Relaxed structures from a DFT study of interstitial B at the (103)[010] symmetric tilt grain boundary in C11b WSi2

They can include metastable forms and reference structures, such as a clean host or a free molecule. Learned potentials proposed many of the starting structures, and made any amorphous part.

A slab (1 B, 140 Si and 70 W atoms), relaxed in r2SCAN with the first 15 atoms held:
211
Lattice="8.029 -6.1993 0 8.029 6.1993 0 0 0 39.41" pbc="T T F"
Si 8.028 -5.709 20.717
W 6.422 -3.69 20.716
W 9.634 -3.69 20.716
Si 4.816 -1.646 20.717
Si 8.028 -1.646 20.717
Si 11.24 -1.646 20.717
Si 3.211 0.49 20.717
Si 6.422 0.49 20.717
Si 9.634 0.49 20.717
Si 12.845 0.49 20.717
W 4.816 2.509 20.716
W 8.028 2.509 20.716
W 11.24 2.509 20.716
Si 6.422 4.553 20.717
Si 9.634 4.553 20.717
Si 9.976 -0.532 6.239
B 8.034 -0.156 6.239
Si 6.095 -0.539 6.257
Si 8.034 1.783 6.442
Si 3.246 -0.495 6.497
Si 12.822 -0.499 6.499
Si 4.883 1.647 6.475
Si 11.175 1.644 6.47
Si 8.037 5.7 6.507
Si 6.451 -4.465 6.607
Si 9.603 -4.465 6.603
W 4.774 -2.558 6.645
W 11.285 -2.557 6.643
W 8.033 -2.436 6.682
W 6.404 3.693 6.669
W 9.665 3.694 6.671
Si 6.397 -2.077 8.545
Si 9.665 -2.074 8.545
Si 3.237 2.027 8.55
Si 6.438 2.027 8.529
Si 9.627 2.025 8.529
Si 8.033 -4.123 8.573
Si 3.211 -2.101 8.575
Si 12.854 -2.103 8.572
W 1.6 -0.005 8.558
W 4.804 -0.02 8.559
W 8.028 -0.015 8.58
W 11.262 -0.021 8.559
W 14.465 -0.004 8.557
Si 12.825 2.028 8.552
Si 8.033 4.1 8.561
Si 8.032 -5.786 10.569
W 6.421 -3.725 10.612
W 9.642 -3.724 10.612
Si 4.82 -1.663 10.594
Si 8.031 -1.664 10.591
Si 11.243 -1.662 10.593
Si 3.213 0.413 10.575
Si 6.429 0.413 10.57
Si 9.633 0.413 10.568
Si 12.85 0.412 10.574
W 4.823 2.466 10.616
W 8.032 2.468 10.616
W 11.239 2.466 10.616
Si 6.428 4.531 10.595
Si 9.636 4.531 10.595
Si 4.815 -3.305 12.604
Si 8.031 -3.301 12.602
Si 11.248 -3.305 12.604
W 3.213 -1.243 12.622
W 6.421 -1.243 12.626
W 9.642 -1.243 12.625
W 12.85 -1.243 12.622
Si 1.608 0.819 12.617
Si 4.821 0.815 12.617
Si 8.032 0.813 12.616
Si 11.242 0.814 12.616
Si 14.454 0.819 12.617
Si 6.427 2.892 12.604
Si 9.635 2.892 12.604
W 8.032 4.957 12.621
W 8.031 -4.951 14.644
Si 6.425 -2.891 14.647
Si 9.637 -2.891 14.647
Si 1.608 -0.811 14.627
Si 4.819 -0.813 14.628
Si 8.031 -0.812 14.626
Si 11.243 -0.813 14.627
Si 14.454 -0.811 14.626
W 3.213 1.247 14.645
W 6.425 1.248 14.647
W 9.637 1.247 14.647
W 12.848 1.247 14.645
Si 4.821 3.307 14.648
Si 8.031 3.308 14.648
Si 11.242 3.307 14.648
Si 6.424 -4.521 16.65
Si 9.637 -4.521 16.65
W 4.818 -2.46 16.668
W 8.031 -2.46 16.668
W 11.243 -2.46 16.668
Si 3.213 -0.405 16.666
Si 6.425 -0.406 16.667
Si 9.636 -0.406 16.667
Si 12.848 -0.405 16.666
Si 4.819 1.678 16.651
Si 8.031 1.678 16.651
Si 11.242 1.678 16.651
W 6.425 3.74 16.668
W 9.636 3.74 16.668
Si 8.03 5.794 16.666
Si 8.03 -4.115 18.687
Si 3.213 -2.034 18.689
Si 6.425 -2.034 18.689
Si 9.636 -2.034 18.689
Si 12.847 -2.034 18.689
W 1.607 0.023 18.679
W 4.819 0.023 18.679
W 8.031 0.023 18.679
W 11.243 0.023 18.68
W 14.454 0.023 18.679
Si 3.213 2.085 18.687
Si 6.424 2.085 18.687
Si 9.636 2.085 18.687
Si 12.847 2.085 18.687
Si 8.03 4.166 18.689
Si 8.027 -4.115 22.746
Si 3.209 -2.035 22.745
Si 6.421 -2.035 22.745
Si 9.632 -2.035 22.745
Si 12.844 -2.035 22.745
Si 3.209 2.084 22.747
Si 6.421 2.084 22.747
Si 9.632 2.084 22.747
Si 12.844 2.084 22.747
Si 8.026 4.164 22.745
W 1.602 0.023 22.754
W 4.813 0.023 22.754
W 8.025 0.023 22.754
W 11.236 0.023 22.755
W 14.448 0.023 22.754
Si 6.421 -4.52 24.784
Si 9.632 -4.52 24.784
W 4.815 -2.461 24.765
W 8.027 -2.461 24.765
W 11.238 -2.461 24.765
Si 3.209 -0.405 24.767
Si 6.421 -0.405 24.767
Si 9.632 -0.405 24.767
Si 12.844 -0.405 24.767
Si 4.815 1.68 24.784
Si 8.027 1.68 24.784
Si 11.238 1.68 24.784
W 6.421 3.739 24.765
W 9.633 3.739 24.765
Si 8.027 5.794 24.767
W 8.027 -4.952 26.792
Si 6.421 -2.892 26.789
Si 9.632 -2.892 26.789
Si 1.604 -0.814 26.805
Si 4.815 -0.814 26.805
Si 8.027 -0.814 26.805
Si 11.238 -0.814 26.805
Si 14.45 -0.814 26.805
W 3.209 1.248 26.792
W 6.421 1.248 26.792
W 9.632 1.248 26.792
W 12.844 1.248 26.792
Si 4.815 3.308 26.789
Si 8.027 3.308 26.789
Si 11.238 3.308 26.789
Si 4.816 -3.296 28.841
Si 8.027 -3.296 28.841
Si 11.239 -3.296 28.841
W 3.209 -1.237 28.793
W 6.421 -1.237 28.793
W 9.632 -1.237 28.793
W 12.844 -1.237 28.793
Si 1.604 0.827 28.816
Si 4.816 0.827 28.816
Si 8.027 0.827 28.816
Si 11.239 0.827 28.816
Si 14.45 0.827 28.816
Si 6.421 2.903 28.841
Si 9.633 2.903 28.841
W 8.027 4.963 28.793
Si 4.816 -1.659 30.848
Si 8.027 -1.659 30.848
Si 11.239 -1.659 30.848
Si 6.421 4.54 30.848
Si 9.633 4.54 30.848
Si 8.028 -5.804 30.851
W 6.421 -3.717 30.862
W 9.632 -3.716 30.863
Si 3.21 0.396 30.851
Si 6.422 0.396 30.851
Si 9.633 0.396 30.851
Si 12.845 0.396 30.851
W 4.815 2.483 30.862
W 8.027 2.483 30.862
W 11.238 2.483 30.862
W 1.606 -0.039 32.744
W 4.818 -0.039 32.744
W 8.029 -0.039 32.744
W 11.241 -0.039 32.744
W 14.452 -0.039 32.744
Si 3.205 -2.001 32.826
Si 6.417 -2.002 32.826
Si 9.629 -2.001 32.826
Si 12.84 -2.002 32.826
Si 8.023 4.198 32.826
Si 8.03 -4.215 32.917
Si 3.213 1.985 32.917
Si 6.424 1.985 32.917
Si 9.636 1.985 32.917
Si 12.848 1.985 32.917

A slab (140 Si and 70 W atoms), relaxed in r2SCAN with the first 15 atoms held:
210
Lattice="8.029 -6.1993 0 8.029 6.1993 0 0 0 39.41" pbc="T T F"
Si 8.028 -5.709 20.717
W 6.422 -3.69 20.716
W 9.634 -3.69 20.716
Si 4.816 -1.646 20.717
Si 8.028 -1.646 20.717
Si 11.24 -1.646 20.717
Si 3.211 0.49 20.717
Si 6.422 0.49 20.717
Si 9.634 0.49 20.717
Si 12.845 0.49 20.717
W 4.816 2.509 20.716
W 8.028 2.509 20.716
W 11.24 2.509 20.716
Si 6.422 4.553 20.717
Si 9.634 4.553 20.717
Si 3.22 -0.506 6.494
Si 6.432 -0.507 6.494
Si 9.644 -0.507 6.494
Si 12.856 -0.506 6.494
Si 8.038 5.693 6.495
Si 6.424 -4.492 6.585
Si 9.636 -4.492 6.585
Si 4.819 1.707 6.585
Si 8.03 1.707 6.585
Si 11.241 1.707 6.585
W 4.825 -2.53 6.667
W 8.037 -2.53 6.667
W 11.249 -2.53 6.667
W 6.431 3.669 6.667
W 9.643 3.67 6.667
W 1.611 -0.008 8.549
W 4.822 -0.008 8.549
W 8.034 -0.008 8.549
W 11.246 -0.008 8.549
W 14.457 -0.008 8.549
Si 8.035 -4.15 8.563
Si 3.218 -2.095 8.56
Si 6.429 -2.095 8.56
Si 9.641 -2.095 8.56
Si 12.853 -2.095 8.56
Si 3.217 2.05 8.563
Si 6.429 2.05 8.563
Si 9.641 2.05 8.563
Si 12.852 2.05 8.563
Si 8.035 4.104 8.56
Si 8.034 -5.787 10.571
W 6.428 -3.728 10.617
W 9.64 -3.728 10.617
Si 4.823 -1.664 10.595
Si 8.034 -1.664 10.595
Si 11.246 -1.664 10.595
Si 3.217 0.412 10.571
Si 6.429 0.412 10.57
Si 9.64 0.412 10.57
Si 12.852 0.412 10.571
W 4.823 2.472 10.617
W 8.034 2.472 10.618
W 11.246 2.472 10.617
Si 6.429 4.535 10.595
Si 9.64 4.535 10.595
Si 4.823 -3.305 12.606
Si 8.034 -3.305 12.606
Si 11.246 -3.305 12.606
W 3.217 -1.243 12.619
W 6.428 -1.243 12.619
W 9.64 -1.243 12.619
W 12.852 -1.243 12.619
Si 1.611 0.817 12.619
Si 4.822 0.817 12.619
Si 8.034 0.817 12.619
Si 11.246 0.817 12.619
Si 14.457 0.817 12.619
Si 6.428 2.894 12.607
Si 9.64 2.894 12.607
W 8.034 4.957 12.619
W 8.034 -4.952 14.645
Si 6.428 -2.891 14.649
Si 9.64 -2.891 14.649
Si 1.611 -0.811 14.627
Si 4.823 -0.811 14.627
Si 8.034 -0.811 14.627
Si 11.246 -0.811 14.627
Si 14.457 -0.811 14.627
W 3.216 1.248 14.645
W 6.428 1.248 14.645
W 9.64 1.248 14.645
W 12.851 1.248 14.645
Si 4.822 3.308 14.649
Si 8.034 3.308 14.649
Si 11.245 3.308 14.649
Si 6.428 -4.521 16.651
Si 9.639 -4.521 16.651
W 4.822 -2.459 16.666
W 8.033 -2.459 16.666
W 11.245 -2.459 16.666
Si 3.216 -0.405 16.667
Si 6.428 -0.405 16.667
Si 9.639 -0.405 16.667
Si 12.851 -0.405 16.667
Si 4.822 1.679 16.651
Si 8.034 1.679 16.651
Si 11.245 1.679 16.651
W 6.428 3.74 16.666
W 9.639 3.74 16.666
Si 8.033 5.794 16.667
Si 8.033 -4.114 18.688
Si 3.216 -2.033 18.69
Si 6.427 -2.033 18.69
Si 9.639 -2.033 18.69
Si 12.85 -2.033 18.69
W 1.613 0.024 18.678
W 4.824 0.024 18.678
W 8.036 0.024 18.678
W 11.248 0.024 18.678
W 14.459 0.024 18.678
Si 3.215 2.085 18.688
Si 6.427 2.085 18.688
Si 9.639 2.085 18.688
Si 12.85 2.085 18.688
Si 8.033 4.166 18.69
Si 8.024 -4.116 22.747
Si 3.206 -2.036 22.746
Si 6.418 -2.035 22.746
Si 9.629 -2.035 22.746
Si 12.841 -2.036 22.746
Si 3.206 2.084 22.747
Si 6.418 2.084 22.747
Si 9.63 2.084 22.747
Si 12.841 2.084 22.747
Si 8.023 4.164 22.746
W 1.596 0.022 22.754
W 4.808 0.022 22.754
W 8.02 0.022 22.754
W 11.231 0.023 22.754
W 14.443 0.022 22.754
Si 6.418 -4.52 24.784
Si 9.629 -4.52 24.784
W 4.812 -2.461 24.765
W 8.024 -2.461 24.765
W 11.235 -2.461 24.765
Si 3.206 -0.405 24.767
Si 6.418 -0.405 24.767
Si 9.629 -0.405 24.767
Si 12.841 -0.405 24.767
Si 4.812 1.679 24.784
Si 8.023 1.679 24.784
Si 11.235 1.679 24.784
W 6.418 3.739 24.765
W 9.629 3.739 24.765
Si 8.024 5.794 24.767
W 8.023 -4.952 26.792
Si 6.418 -2.892 26.789
Si 9.629 -2.892 26.789
Si 1.6 -0.814 26.805
Si 4.812 -0.814 26.805
Si 8.023 -0.814 26.805
Si 11.235 -0.814 26.805
Si 14.447 -0.814 26.805
W 3.206 1.248 26.792
W 6.418 1.248 26.792
W 9.629 1.248 26.792
W 12.841 1.248 26.792
Si 4.812 3.308 26.789
Si 8.023 3.308 26.789
Si 11.235 3.308 26.789
Si 4.812 -3.297 28.841
Si 8.024 -3.297 28.841
Si 11.235 -3.297 28.841
W 3.206 -1.237 28.793
W 6.418 -1.237 28.793
W 9.629 -1.237 28.793
W 12.841 -1.237 28.793
Si 1.601 0.827 28.817
Si 4.812 0.827 28.817
Si 8.024 0.827 28.817
Si 11.236 0.827 28.817
Si 14.447 0.827 28.817
Si 6.418 2.903 28.841
Si 9.63 2.903 28.841
W 8.024 4.962 28.793
Si 4.812 -1.659 30.848
Si 8.024 -1.659 30.848
Si 11.236 -1.659 30.848
Si 6.418 4.54 30.848
Si 9.63 4.54 30.848
Si 8.024 -5.804 30.851
W 6.418 -3.717 30.862
W 9.629 -3.717 30.862
Si 3.207 0.395 30.851
Si 6.419 0.396 30.851
Si 9.63 0.396 30.851
Si 12.842 0.396 30.851
W 4.812 2.483 30.862
W 8.023 2.483 30.862
W 11.235 2.483 30.862
W 1.603 -0.039 32.744
W 4.814 -0.039 32.744
W 8.026 -0.039 32.744
W 11.238 -0.039 32.744
W 14.449 -0.039 32.744
Si 3.202 -2.002 32.826
Si 6.414 -2.002 32.826
Si 9.625 -2.002 32.826
Si 12.837 -2.002 32.826
Si 8.02 4.198 32.826
Si 8.027 -4.215 32.917
Si 3.21 1.984 32.917
Si 6.421 1.984 32.917
Si 9.633 1.984 32.917
Si 12.845 1.984 32.917
